Relaxed structures from a DFT study of interstitial Se inside the layer in free-standing monolayer GaSe

They can include metastable forms and reference structures, such as a clean host or a free molecule. Learned potentials proposed many of the starting structures, and made any amorphous part.

A slab (Ga72Se73, charge -1, net moment 1 μB), relaxed in HSE06:
145
Lattice="22.6561 0 0 -11.328 19.6207 0 0 0 21" pbc="T T F"
Se 9.052 18.307 7.681
Se 0.093 2.435 7.831
Se -9.173 18.484 7.833
Se 18.92 2.12 8.223
Se 3.871 2.235 8.166
Se 7.61 2.197 8.182
Se 11.354 2.182 8.209
Se 15.111 2.164 8.185
Se -1.875 5.436 8.191
Se 17.004 5.435 8.167
Se 1.952 5.546 8.159
Se 5.708 5.493 8.183
Se 9.468 5.467 8.203
Se 13.23 5.452 8.196
Se -3.774 8.718 8.177
Se -0.003 8.731 8.177
Se 3.791 8.744 8.192
Se 7.566 8.743 8.21
Se 11.336 8.732 8.197
Se 15.108 8.723 8.191
Se -5.666 11.994 8.177
Se -1.898 11.985 8.189
Se 1.867 11.978 8.2
Se 5.633 11.961 8.193
Se 9.429 12.005 8.187
Se 13.208 12.009 8.169
Se -0.021 15.249 8.2
Se 3.718 15.227 8.188
Se 7.464 15.167 8.181
Se -7.558 15.279 8.192
Se -3.769 15.253 8.177
Se 11.296 15.325 8.224
Se -5.549 18.538 8.159
Se -1.861 18.532 8.191
Se 1.846 18.519 8.192
Se 5.539 18.501 8.18
Ga 0.967 0.559 9.126
Ga 1.918 3.328 9.248
Ga 9.314 16.501 9.215
Ga 7.619 19.436 9.214
Ga -7.487 19.618 9.248
Ga 7.607 0.015 9.345
Ga -1.775 3.181 9.269
Ga 17.025 3.239 9.315
Ga 5.74 3.314 9.326
Ga 13.252 3.268 9.349
Ga -3.766 6.526 9.318
Ga 0.015 6.546 9.315
Ga 15.13 6.533 9.334
Ga 3.817 6.581 9.345
Ga -5.657 9.815 9.331
Ga -1.892 9.805 9.337
Ga 1.884 9.802 9.346
Ga 13.222 9.837 9.335
Ga -7.56 13.096 9.32
Ga -3.783 13.08 9.337
Ga 11.317 13.125 9.317
Ga 5.62 16.325 9.314
Ga -5.652 16.361 9.316
Ga -1.897 16.351 9.346
Ga -9.461 16.493 9.27
Ga 9.478 3.285 9.354
Ga 7.583 6.566 9.354
Ga 11.354 6.555 9.352
Ga 5.663 9.816 9.364
Ga 9.456 9.843 9.35
Ga -0.016 13.072 9.35
Ga 3.758 13.065 9.352
Ga 7.511 13.056 9.353
Ga 1.865 16.343 9.351
Ga 0.004 19.617 9.363
Ga 3.734 19.598 9.351
Se 10.608 19.206 10.345
Ga 3.735 0.002 11.723
Ga -1.805 3.191 11.74
Ga 1.869 3.234 11.723
Ga -9.467 16.463 11.741
Ga 9.352 16.451 11.725
Ga 7.595 19.494 11.724
Ga 7.565 0.013 11.795
Ga 17.01 3.248 11.763
Ga 5.711 3.297 11.775
Ga 9.465 3.28 11.81
Ga 13.246 3.267 11.805
Ga 0.012 6.529 11.768
Ga 3.793 6.546 11.796
Ga 15.128 6.533 11.792
Ga 18.886 6.524 11.77
Ga 7.573 6.557 11.811
Ga 11.35 6.553 11.806
Ga -5.658 9.814 11.788
Ga -1.892 9.799 11.793
Ga 1.881 9.796 11.804
Ga 5.659 9.812 11.819
Ga 9.452 9.838 11.807
Ga 13.222 9.835 11.793
Ga -3.788 13.082 11.793
Ga -0.016 13.071 11.805
Ga 3.761 13.067 11.809
Ga 7.528 13.065 11.801
Ga 11.318 13.107 11.765
Ga 15.093 13.094 11.771
Ga 1.868 16.345 11.809
Ga 5.625 16.329 11.773
Ga -5.668 16.367 11.769
Ga -1.904 16.352 11.803
Ga -0.001 19.616 11.818
Ga 3.751 19.608 11.799
Ga 11.252 19.577 12.539
Se 18.922 2.115 12.824
Se 11.293 15.33 12.826
Se 3.791 2.189 12.852
Se -1.878 5.41 12.879
Se 1.902 5.435 12.905
Se 17.013 5.429 12.937
Se -3.777 8.704 12.938
Se -0.009 8.701 12.945
Se 15.11 8.724 12.935
Se -5.678 11.997 12.939
Se -1.907 11.98 12.95
Se 13.208 12.019 12.939
Se 7.513 15.241 12.923
Se -7.582 15.29 12.88
Se -3.797 15.263 12.945
Se 5.627 18.508 12.922
Se -5.67 18.551 12.905
Se 7.57 2.192 12.956
Se 11.348 2.185 12.961
Se 15.129 2.174 12.954
Se 5.683 5.46 12.957
Se 9.462 5.463 12.961
Se 13.237 5.455 12.952
Se 3.771 8.714 12.966
Se 7.566 8.735 12.962
Se 11.343 8.736 12.953
Se 1.867 11.974 12.957
Se 5.644 11.979 12.977
Se 9.447 12.015 12.956
Se 3.743 15.242 12.958
Se -0.025 15.251 12.957
Se -1.896 18.53 12.965
Se 1.868 18.519 12.976
Se 0.045 2.312 13.144
Se -9.304 18.504 13.145
Se 9.223 18.406 13.319

A slab (Ga72Se73, charge -1, net moment 1 μB), relaxed in HSE06:
145
Lattice="22.6561 0 0 -11.328 19.6207 0 0 0 21" pbc="T T F"
Se 9.31 18.455 7.683
Se 0.024 2.307 7.778
Se -9.317 18.488 7.777
Se 7.555 2.189 7.961
Se 11.338 2.182 7.966
Se 15.124 2.176 7.97
Se -1.886 5.418 8.034
Se 1.896 5.436 8.029
Se 5.673 5.449 7.961
Se 17.002 5.428 7.974
Se 9.45 5.456 7.962
Se 13.225 5.45 7.968
Se -3.777 8.711 7.966
Se -0.005 8.708 7.969
Se 3.772 8.72 7.953
Se 7.558 8.729 7.966
Se 11.332 8.729 7.968
Se 15.104 8.72 7.977
Se -5.672 11.994 7.966
Se -1.899 11.984 7.97
Se 1.877 11.981 7.965
Se 5.656 11.99 7.955
Se 9.446 12.011 7.97
Se 13.202 12.011 7.975
Se -7.579 15.278 8.035
Se -3.789 15.263 7.97
Se -0.013 15.257 7.965
Se 3.76 15.252 7.967
Se 7.54 15.261 8.012
Se -5.672 18.545 8.03
Se -1.89 18.528 7.953
Se 1.883 18.525 7.956
Se 5.659 18.521 8.011
Se 18.924 2.131 8.104
Se 3.77 2.176 8.056
Se 11.307 15.324 8.104
Ga 11.326 19.619 8.527
Ga 7.573 0.013 9.127
Ga 5.684 3.282 9.142
Ga 9.447 3.274 9.114
Ga 13.236 3.265 9.118
Ga 7.558 6.545 9.114
Ga 11.338 6.546 9.116
Ga 15.118 6.531 9.123
Ga 18.873 6.535 9.138
Ga 3.798 6.552 9.127
Ga -5.66 9.813 9.119
Ga -1.892 9.801 9.122
Ga 1.883 9.801 9.117
Ga 5.658 9.815 9.109
Ga 9.445 9.831 9.118
Ga 13.215 9.828 9.123
Ga -3.786 13.082 9.122
Ga -0.009 13.076 9.116
Ga 3.769 13.075 9.116
Ga 7.542 13.078 9.129
Ga 15.096 13.078 9.139
Ga 1.88 16.347 9.116
Ga -1.899 16.352 9.117
Ga 0.001 19.614 9.109
Ga 3.769 19.614 9.129
Ga -1.805 3.212 9.196
Ga 1.845 3.24 9.179
Ga 17.003 3.255 9.157
Ga -0.003 6.541 9.153
Ga 11.32 13.098 9.157
Ga -5.665 16.349 9.154
Ga 5.642 16.338 9.15
Ga -9.449 16.452 9.197
Ga 9.391 16.472 9.193
Ga 7.632 19.517 9.193
Ga -7.6 19.598 9.18
Se 10.744 19.28 10.729
Ga 7.591 0.008 11.575
Ga 17.013 3.248 11.605
Ga 5.68 3.279 11.592
Ga 9.448 3.275 11.571
Ga 13.237 3.265 11.575
Ga -0.001 6.547 11.604
Ga 7.56 6.546 11.571
Ga 11.339 6.546 11.571
Ga 15.119 6.53 11.581
Ga 18.873 6.548 11.588
Ga 3.803 6.57 11.574
Ga -5.658 9.814 11.576
Ga -1.891 9.805 11.579
Ga 1.884 9.805 11.575
Ga 5.656 9.815 11.565
Ga 9.446 9.831 11.575
Ga 13.215 9.828 11.581
Ga -7.548 13.071 11.589
Ga -3.783 13.081 11.58
Ga -0.009 13.076 11.571
Ga 3.765 13.072 11.574
Ga 7.525 13.065 11.579
Ga 11.319 13.109 11.605
Ga -5.659 16.347 11.605
Ga 1.876 16.345 11.574
Ga 5.636 16.334 11.607
Ga -1.895 16.351 11.575
Ga 0 19.612 11.564
Ga 3.75 19.606 11.578
Ga -1.772 3.215 11.667
Ga 1.825 3.26 11.657
Ga -9.43 16.479 11.667
Ga 9.369 16.498 11.679
Ga 7.644 19.483 11.68
Ga -7.594 19.57 11.659
Se 18.917 2.136 12.704
Se 3.788 2.187 12.719
Se 7.573 2.188 12.737
Se 11.336 2.179 12.713
Se 15.104 2.17 12.742
Se 16.996 5.442 12.748
Se -1.908 5.476 12.726
Se 1.932 5.5 12.717
Se 5.681 5.465 12.736
Se 9.452 5.457 12.72
Se 13.22 5.45 12.724
Se -3.782 8.73 12.737
Se -0.002 8.734 12.742
Se 3.782 8.738 12.732
Se 7.554 8.729 12.713
Se 11.33 8.724 12.724
Se 15.105 8.721 12.719
Se -5.659 11.981 12.737
Se -1.893 11.988 12.724
Se 1.875 11.983 12.721
Se 5.642 11.969 12.73
Se 9.431 11.996 12.742
Se 13.211 11.997 12.748
Se -7.54 15.231 12.727
Se 3.735 15.237 12.738
Se 7.494 15.195 12.74
Se -3.765 15.252 12.742
Se -0.013 15.253 12.722
Se 11.309 15.313 12.704
Se -5.599 18.544 12.719
Se -1.87 18.528 12.732
Se 1.859 18.523 12.73
Se 5.578 18.513 12.742
Se 0.044 2.547 13.149
Ga 11.306 19.608 13.088
Se -9.101 18.384 13.151
Se 9.018 18.285 13.317

A slab (Ga72Se73, charge -2), relaxed in HSE06:
145
Lattice="22.6561 0 0 -11.328 19.6207 0 0 0 21" pbc="T T F"
Se 9.319 18.404 7.142
Se 0.011 2.331 7.21
Se -9.422 18.514 7.395
Se 7.53 2.177 7.487
Se 11.33 2.169 7.482
Se 15.123 2.153 7.472
Se 5.659 5.431 7.475
Se 9.441 5.438 7.474
Se 13.223 5.433 7.471
Se 17.005 5.424 7.463
Se -1.884 5.451 7.51
Se -3.784 8.726 7.456
Se -0.004 8.727 7.462
Se 3.768 8.718 7.454
Se 7.55 8.712 7.474
Se 11.328 8.709 7.473
Se 15.101 8.708 7.475
Se -5.685 12.003 7.467
Se -1.908 11.997 7.472
Se 1.877 11.993 7.468
Se 5.654 11.991 7.459
Se 9.443 11.991 7.476
Se 13.198 11.994 7.483
Se -3.81 15.271 7.485
Se -0.019 15.264 7.482
Se 3.763 15.259 7.478
Se -1.917 18.527 7.472
Se 1.875 18.518 7.472
Se 5.643 18.515 7.538
Se 3.729 2.166 7.608
Se 18.96 2.16 7.568
Se 1.884 5.421 7.562
Se -7.606 15.289 7.56
Se 7.553 15.268 7.569
Se 11.306 15.292 7.609
Se -5.725 18.547 7.563
Ga 22.501 0.042 8.094
Ga 7.534 0 8.65
Ga 13.245 3.245 8.626
Ga 17.026 3.233 8.631
Ga 9.435 3.254 8.628
Ga -3.777 6.54 8.622
Ga 3.784 6.545 8.635
Ga 7.545 6.526 8.622
Ga 11.336 6.525 8.62
Ga 15.125 6.513 8.619
Ga -5.667 9.817 8.612
Ga -1.896 9.808 8.616
Ga 1.882 9.81 8.615
Ga 5.651 9.813 8.61
Ga 9.44 9.813 8.623
Ga 13.215 9.809 8.625
Ga -3.798 13.088 8.626
Ga -0.013 13.081 8.621
Ga 3.769 13.086 8.625
Ga 7.544 13.064 8.642
Ga 15.083 13.081 8.646
Ga 1.882 16.348 8.641
Ga -1.913 16.351 8.632
Ga 7.624 19.513 8.616
Ga -0.011 19.599 8.626
Ga -1.758 3.239 8.705
Ga 1.771 3.205 8.729
Ga 5.651 3.266 8.671
Ga -0.011 6.556 8.654
Ga 11.315 13.079 8.67
Ga 5.635 16.334 8.712
Ga -9.483 16.439 8.747
Ga -5.689 16.353 8.68
Ga 9.419 16.474 8.723
Ga 3.751 19.609 8.687
Ga -7.656 19.597 8.751
Se 22.267 0.233 10.374
Ga 19.813 0.044 10.909
Ga 13.268 3.234 11.083
Ga 17.074 3.185 11.076
Ga 5.648 3.263 11.121
Ga 9.445 3.254 11.085
Ga 7.549 6.526 11.079
Ga 11.343 6.52 11.075
Ga 15.138 6.495 11.077
Ga -3.775 6.554 11.071
Ga -0.001 6.573 11.106
Ga 3.789 6.567 11.079
Ga -5.663 9.813 11.068
Ga -1.895 9.81 11.075
Ga 1.884 9.818 11.073
Ga 5.651 9.816 11.067
Ga 9.442 9.81 11.08
Ga 13.22 9.798 11.082
Ga -3.793 13.081 11.084
Ga -0.013 13.079 11.076
Ga 3.765 13.092 11.083
Ga 7.527 13.056 11.087
Ga 11.319 13.078 11.119
Ga 15.1 13.067 11.095
Ga -5.681 16.347 11.132
Ga -1.906 16.347 11.09
Ga 1.884 16.346 11.103
Ga 3.813 19.542 11.138
Ga -3.775 19.612 11.098
Ga -0.002 19.591 11.081
Ga 1.739 3.21 11.228
Ga -1.685 3.273 11.198
Ga 5.631 16.419 11.164
Ga -9.457 16.471 11.221
Ga 9.401 16.481 11.234
Ga -7.668 19.557 11.228
Se 19.023 2.108 12.124
Se 11.345 2.167 12.216
Se 15.144 2.157 12.236
Se 9.449 5.443 12.225
Se 13.23 5.43 12.221
Se 17.023 5.403 12.218
Se -1.907 5.547 12.239
Se 1.924 5.513 12.211
Se 5.669 5.461 12.248
Se -3.791 8.738 12.225
Se 3.778 8.743 12.232
Se 7.547 8.714 12.212
Se 11.33 8.7 12.224
Se 15.115 8.693 12.212
Se 0 8.763 12.241
Se -5.667 11.973 12.238
Se -1.902 11.99 12.223
Se 1.874 11.99 12.222
Se 5.639 11.967 12.235
Se 9.427 11.966 12.25
Se -7.551 15.21 12.248
Se -0.023 15.249 12.23
Se 7.507 15.19 12.221
Se 11.31 15.25 12.249
Se -1.891 18.523 12.244
Se 5.655 18.544 12.227
Se 3.761 2.186 12.256
Se 7.562 2.178 12.251
Se 13.216 11.963 12.25
Se -3.777 15.246 12.254
Se 3.736 15.23 12.261
Se -5.63 18.535 12.251
Se 1.842 18.515 12.254
Se -9.19 18.374 12.661
Se 0.015 2.635 12.795
Se 9.041 18.274 12.802
Ga 11.272 19.607 13.858

A slab (Ga72Se73, charge -2), relaxed in HSE06:
145
Lattice="22.6561 0 0 -11.328 19.6207 0 0 0 21" pbc="T T F"
Se 9.017 18.287 7.653
Se 0.115 2.341 7.907
Se -9.245 18.545 7.9
Se -5.497 18.504 8.041
Se 3.878 2.237 8.117
Se 7.621 2.192 8.141
Se 5.707 5.503 8.145
Se 1.95 5.594 8.053
Se -3.762 15.242 8.148
Se 18.934 2.116 8.221
Se 11.364 2.181 8.182
Se 15.12 2.163 8.173
Se -1.872 5.431 8.17
Se 17.01 5.429 8.156
Se 9.471 5.468 8.174
Se 13.235 5.452 8.178
Se -3.775 8.715 8.156
Se -0.007 8.735 8.154
Se 7.57 8.75 8.182
Se 11.339 8.735 8.177
Se 15.109 8.722 8.174
Se 3.795 8.754 8.163
Se -5.666 11.991 8.153
Se -1.896 11.983 8.16
Se 1.869 11.982 8.172
Se 5.633 11.964 8.169
Se 9.431 12.011 8.171
Se 13.207 12.014 8.152
Se -0.015 15.247 8.171
Se 3.723 15.229 8.171
Se 7.465 15.165 8.169
Se -7.558 15.28 8.161
Se 11.298 15.337 8.214
Se -1.845 18.529 8.158
Se 1.851 18.518 8.168
Se 5.537 18.503 8.17
Ga -1.722 3.162 9.249
Ga 1.916 3.364 9.177
Ga -9.45 16.541 9.242
Ga 9.321 16.514 9.211
Ga 7.633 19.435 9.214
Ga -7.44 19.584 9.156
Ga 17.045 3.228 9.304
Ga 5.731 3.307 9.27
Ga 9.477 3.279 9.317
Ga 13.258 3.264 9.328
Ga -3.748 6.52 9.299
Ga 0.032 6.531 9.275
Ga 15.139 6.529 9.316
Ga 3.792 6.574 9.299
Ga 7.578 6.567 9.319
Ga 11.354 6.555 9.326
Ga -5.651 9.816 9.309
Ga -1.891 9.805 9.311
Ga 1.883 9.802 9.315
Ga 5.662 9.82 9.337
Ga 9.455 9.848 9.326
Ga 13.224 9.844 9.314
Ga -7.555 13.112 9.293
Ga -3.78 13.078 9.308
Ga -0.015 13.071 9.321
Ga 3.758 13.065 9.328
Ga 7.508 13.058 9.335
Ga 11.318 13.145 9.299
Ga -1.897 16.35 9.312
Ga 1.866 16.343 9.327
Ga 5.628 16.33 9.3
Ga -5.652 16.375 9.268
Ga -3.734 19.619 9.294
Ga 0.008 19.614 9.335
Ga 3.735 19.594 9.337
Ga 1.217 0.692 9.648
Se 10.574 19.189 10.295
Ga 3.662 0.044 11.605
Ga 1.865 3.191 11.633
Ga -1.802 3.186 11.714
Ga 5.701 3.293 11.717
Ga -3.76 6.52 11.75
Ga 0.034 6.509 11.736
Ga -7.563 13.108 11.744
Ga 11.313 13.119 11.747
Ga -5.679 16.404 11.729
Ga -9.473 16.47 11.708
Ga 9.34 16.46 11.721
Ga 7.594 19.483 11.724
Ga 17.017 3.239 11.752
Ga 9.456 3.273 11.772
Ga 13.244 3.264 11.784
Ga 3.759 6.526 11.757
Ga 15.132 6.531 11.773
Ga 7.563 6.555 11.774
Ga 11.346 6.551 11.78
Ga -5.655 9.818 11.765
Ga -1.892 9.8 11.766
Ga 1.878 9.792 11.772
Ga 5.653 9.807 11.79
Ga 9.448 9.84 11.783
Ga 13.222 9.841 11.771
Ga -3.79 13.087 11.763
Ga -0.02 13.071 11.777
Ga 3.756 13.064 11.786
Ga 7.52 13.062 11.783
Ga 1.862 16.344 11.785
Ga 5.623 16.328 11.761
Ga -1.912 16.354 11.769
Ga -3.804 19.614 11.751
Ga -0.012 19.614 11.788
Ga 3.742 19.603 11.785
Ga 11.185 19.541 12.494
Se 18.921 2.111 12.819
Se 3.791 2.194 12.795
Se 11.287 15.332 12.813
Se 7.562 2.185 12.902
Se 11.341 2.184 12.931
Se 15.122 2.173 12.938
Se -1.872 5.413 12.856
Se 1.899 5.43 12.899
Se 17.014 5.428 12.919
Se 5.674 5.459 12.906
Se 9.455 5.459 12.925
Se 13.234 5.455 12.928
Se -3.777 8.707 12.915
Se -0.01 8.698 12.906
Se 3.768 8.706 12.926
Se 7.563 8.732 12.932
Se 11.341 8.735 12.927
Se 15.11 8.726 12.912
Se -5.679 12.001 12.912
Se -1.909 11.982 12.922
Se 1.862 11.971 12.929
Se 9.444 12.012 12.935
Se 13.208 12.024 12.914
Se 3.733 15.238 12.935
Se 7.498 15.225 12.916
Se -7.579 15.297 12.85
Se -3.807 15.269 12.901
Se -0.033 15.251 12.927
Se -1.91 18.533 12.922
Se 5.604 18.502 12.918
Se -5.694 18.561 12.876
Se 5.634 11.97 12.956
Se 1.852 18.517 12.956
Se 0.045 2.291 13.1
Se -9.324 18.518 13.092
Se 9.175 18.378 13.347

A slab (Ga72Se73, charge +2), relaxed in r2SCAN+rVV10:
145
Lattice="22.5035 0 0 -11.2517 19.4886 0 0 0 21" pbc="T T F"
Se -9.122 18.556 7.405
Se 11.123 15.108 7.98
Se 9.264 18.325 7.975
Se 3.805 2.182 8.144
Se 7.541 2.191 8.098
Se 11.269 2.174 8.117
Se 15.003 2.17 8.113
Se 18.737 2.161 8.094
Se -1.865 5.394 8.118
Se 1.88 5.412 8.102
Se 5.64 5.429 8.117
Se 9.39 5.429 8.118
Se 13.135 5.421 8.115
Se 16.881 5.415 8.122
Se -3.754 8.662 8.121
Se -0.007 8.653 8.122
Se 3.745 8.657 8.12
Se 7.504 8.673 8.115
Se 11.253 8.665 8.113
Se 15.003 8.668 8.121
Se -5.64 11.932 8.117
Se -1.889 11.913 8.122
Se 1.863 11.905 8.121
Se 5.609 11.898 8.115
Se 9.377 11.92 8.144
Se 13.112 11.903 8.093
Se 7.451 15.132 8.109
Se -3.752 15.167 8.101
Se -0.009 15.16 8.12
Se 3.729 15.154 8.115
Se -5.587 18.45 8.145
Se -1.857 18.415 8.117
Se 1.883 18.407 8.115
Se 5.632 18.406 8.144
Se 0.025 2.168 8.219
Se -7.488 15.182 8.222
Ga -9.479 16.441 8.515
Ga -11.134 19.303 8.514
Ga -7.522 19.48 9.235
Ga 11.273 0.013 9.282
Ga 14.989 0.014 9.285
Ga 18.743 0.028 9.279
Ga 7.568 0.054 9.286
Ga 1.966 3.292 9.293
Ga 5.703 3.283 9.286
Ga 9.41 3.271 9.282
Ga 13.134 3.261 9.283
Ga 16.857 3.256 9.281
Ga 20.553 3.254 9.292
Ga -3.751 6.497 9.282
Ga 0.006 6.494 9.284
Ga 3.76 6.501 9.282
Ga 7.52 6.513 9.283
Ga 11.264 6.501 9.283
Ga 15.002 6.499 9.283
Ga -5.628 9.748 9.282
Ga -1.878 9.746 9.284
Ga 1.87 9.741 9.284
Ga 5.621 9.737 9.284
Ga 9.379 9.731 9.285
Ga 13.121 9.727 9.281
Ga 14.967 12.927 9.291
Ga -3.752 13.003 9.283
Ga -0.008 12.993 9.284
Ga 3.736 12.986 9.283
Ga 7.466 12.972 9.287
Ga 11.268 12.973 9.28
Ga 1.864 16.244 9.284
Ga 5.588 16.225 9.286
Ga 9.311 16.209 9.273
Ga -5.543 16.302 9.293
Ga -1.869 16.251 9.281
Se 12.001 17.765 10.5
Ga 11.273 0.013 11.717
Ga 14.989 0.014 11.715
Ga 18.742 0.028 11.721
Ga 7.568 0.054 11.713
Ga 1.966 3.292 11.705
Ga 5.703 3.283 11.713
Ga 9.41 3.271 11.717
Ga 13.134 3.261 11.717
Ga 16.857 3.256 11.718
Ga 20.553 3.254 11.708
Ga -3.751 6.497 11.718
Ga 0.006 6.494 11.716
Ga 3.76 6.501 11.718
Ga 7.52 6.513 11.717
Ga 11.264 6.501 11.717
Ga 15.002 6.499 11.716
Ga -5.628 9.748 11.717
Ga -1.879 9.745 11.716
Ga 1.87 9.741 11.716
Ga 5.621 9.737 11.717
Ga 9.379 9.731 11.716
Ga 13.121 9.727 11.719
Ga 14.967 12.927 11.707
Ga -3.752 13.003 11.716
Ga -0.008 12.993 11.716
Ga 3.736 12.986 11.718
Ga 7.466 12.972 11.715
Ga 11.268 12.973 11.721
Ga 1.864 16.244 11.716
Ga 5.588 16.225 11.715
Ga 9.311 16.209 11.729
Ga -5.543 16.302 11.705
Ga -1.869 16.251 11.718
Ga -7.522 19.48 11.763
Ga -9.48 16.442 12.484
Ga -11.133 19.302 12.485
Se 0.025 2.167 12.779
Se -7.489 15.183 12.775
Se 3.805 2.182 12.855
Se 7.54 2.191 12.901
Se 11.269 2.174 12.882
Se 15.003 2.17 12.887
Se 18.737 2.161 12.906
Se -1.865 5.394 12.882
Se 1.879 5.411 12.897
Se 5.64 5.429 12.883
Se 9.39 5.428 12.882
Se 13.135 5.421 12.884
Se 16.881 5.415 12.878
Se -3.754 8.662 12.878
Se -0.007 8.653 12.878
Se 3.745 8.656 12.88
Se 7.504 8.673 12.885
Se 11.254 8.665 12.887
Se 15.003 8.668 12.878
Se -5.64 11.932 12.882
Se -1.889 11.913 12.878
Se 1.862 11.905 12.88
Se 5.609 11.897 12.886
Se 9.377 11.92 12.857
Se 13.113 11.903 12.907
Se 7.451 15.132 12.893
Se -3.752 15.167 12.898
Se -0.01 15.16 12.88
Se 3.729 15.154 12.886
Se -5.587 18.45 12.854
Se -1.857 18.415 12.882
Se 1.883 18.407 12.885
Se 5.632 18.406 12.856
Se 11.123 15.108 13.021
Se 9.265 18.325 13.026
Se -9.121 18.556 13.595

A slab (Ga72Se73, charge +2), relaxed in rev-vdW-DF2:
145
Lattice="22.7553 0 0 -11.3777 19.7067 0 0 0 21" pbc="T T F"
Se 0.258 2.34 7.365
Se 9.347 18.549 7.925
Se 18.85 2.098 7.954
Se 3.829 2.227 8.119
Se 7.601 2.195 8.088
Se 11.384 2.187 8.083
Se 15.176 2.185 8.107
Se 1.949 5.488 8.116
Se 5.726 5.495 8.072
Se 9.496 5.479 8.087
Se 13.273 5.475 8.081
Se 17.049 5.468 8.06
Se -3.784 8.737 8.089
Se 0.003 8.754 8.076
Se 3.806 8.769 8.089
Se 7.597 8.768 8.087
Se 11.384 8.761 8.084
Se 15.172 8.757 8.089
Se -5.694 12.041 8.09
Se -1.904 12.031 8.091
Se 1.89 12.034 8.089
Se 5.69 12.049 8.083
Se 9.482 12.04 8.08
Se 13.274 12.044 8.088
Se -7.601 15.346 8.089
Se -3.807 15.327 8.09
Se -0.014 15.319 8.089
Se 3.775 15.311 8.08
Se 7.585 15.333 8.111
Se 11.363 15.314 8.064
Se -5.694 18.617 8.077
Se -1.908 18.611 8.089
Se 1.875 18.604 8.081
Se 5.639 18.582 8.072
Se -1.872 5.487 8.178
Se -9.463 18.627 8.166
Ga -0.105 0.191 8.489
Ga -1.777 3.103 8.48
Ga 1.87 3.27 9.225
Ga 7.59 0.007 9.272
Ga 11.365 -0.001 9.271
Ga 3.865 0.053 9.285
Ga 5.754 3.333 9.279
Ga 9.501 3.293 9.272
Ga 13.26 3.294 9.271
Ga 17.049 3.312 9.266
Ga 0.092 6.611 9.286
Ga 3.869 6.6 9.279
Ga 7.617 6.587 9.273
Ga 11.382 6.577 9.272
Ga 15.146 6.574 9.268
Ga 18.883 6.572 9.28
Ga -1.892 9.85 9.274
Ga 1.907 9.856 9.273
Ga 5.707 9.865 9.272
Ga 9.492 9.852 9.271
Ga 13.271 9.852 9.271
Ga 17.063 9.852 9.27
Ga -3.797 13.136 9.273
Ga -0.007 13.132 9.272
Ga 3.787 13.127 9.271
Ga 7.588 13.119 9.271
Ga 11.371 13.113 9.268
Ga 15.166 13.137 9.27
Ga -5.691 16.428 9.273
Ga -1.905 16.42 9.272
Ga 1.881 16.413 9.268
Ga 5.653 16.399 9.27
Ga 9.498 16.401 9.264
Ga 13.237 16.359 9.279
Ga 3.757 19.687 9.271
Ga 7.531 19.657 9.26
Se 21.645 1.504 10.499
Ga 7.59 0.007 11.735
Ga 11.365 -0.001 11.729
Ga 3.865 0.053 11.724
Ga 5.753 3.333 11.732
Ga 9.5 3.293 11.733
Ga 13.26 3.294 11.728
Ga 17.05 3.312 11.732
Ga 0.091 6.611 11.725
Ga 3.868 6.599 11.732
Ga 7.617 6.586 11.734
Ga 11.382 6.577 11.731
Ga 15.147 6.574 11.732
Ga 18.885 6.572 11.723
Ga -1.892 9.85 11.733
Ga 1.906 9.856 11.735
Ga 5.707 9.865 11.733
Ga 9.491 9.852 11.731
Ga 13.271 9.851 11.73
Ga 17.063 9.851 11.732
Ga -3.797 13.136 11.731
Ga -0.006 13.132 11.731
Ga 3.787 13.127 11.73
Ga 7.587 13.118 11.727
Ga 11.371 13.113 11.731
Ga 15.165 13.137 11.732
Ga -5.691 16.428 11.732
Ga -1.905 16.42 11.731
Ga 1.881 16.413 11.73
Ga 5.653 16.399 11.725
Ga 9.497 16.402 11.734
Ga 13.237 16.36 11.723
Ga 3.756 19.687 11.725
Ga 7.531 19.657 11.739
Ga 1.866 3.268 11.783
Ga -0.105 0.192 12.504
Ga -1.776 3.103 12.512
Se -1.873 5.486 12.827
Se -9.465 18.627 12.837
Se 3.827 2.227 12.89
Se 7.602 2.195 12.92
Se 11.386 2.187 12.918
Se 15.176 2.184 12.889
Se 1.948 5.486 12.893
Se 5.726 5.495 12.939
Se 9.497 5.479 12.918
Se 13.273 5.474 12.919
Se 17.048 5.466 12.94
Se -3.785 8.737 12.915
Se 0.003 8.756 12.933
Se 3.807 8.77 12.92
Se 7.598 8.769 12.918
Se 11.384 8.761 12.918
Se 15.172 8.756 12.912
Se -5.694 12.041 12.913
Se -1.904 12.032 12.914
Se 1.891 12.036 12.915
Se 9.482 12.041 12.92
Se 13.273 12.044 12.913
Se 5.691 12.05 12.918
Se -7.602 15.346 12.914
Se -3.806 15.327 12.914
Se -0.013 15.32 12.913
Se 3.776 15.312 12.917
Se 7.585 15.333 12.885
Se 11.362 15.314 12.935
Se -5.693 18.617 12.931
Se -1.906 18.611 12.915
Se 1.876 18.605 12.916
Se 5.639 18.582 12.923
Se 18.851 2.099 13.043
Se 9.347 18.549 13.072
Se 0.254 2.337 13.635
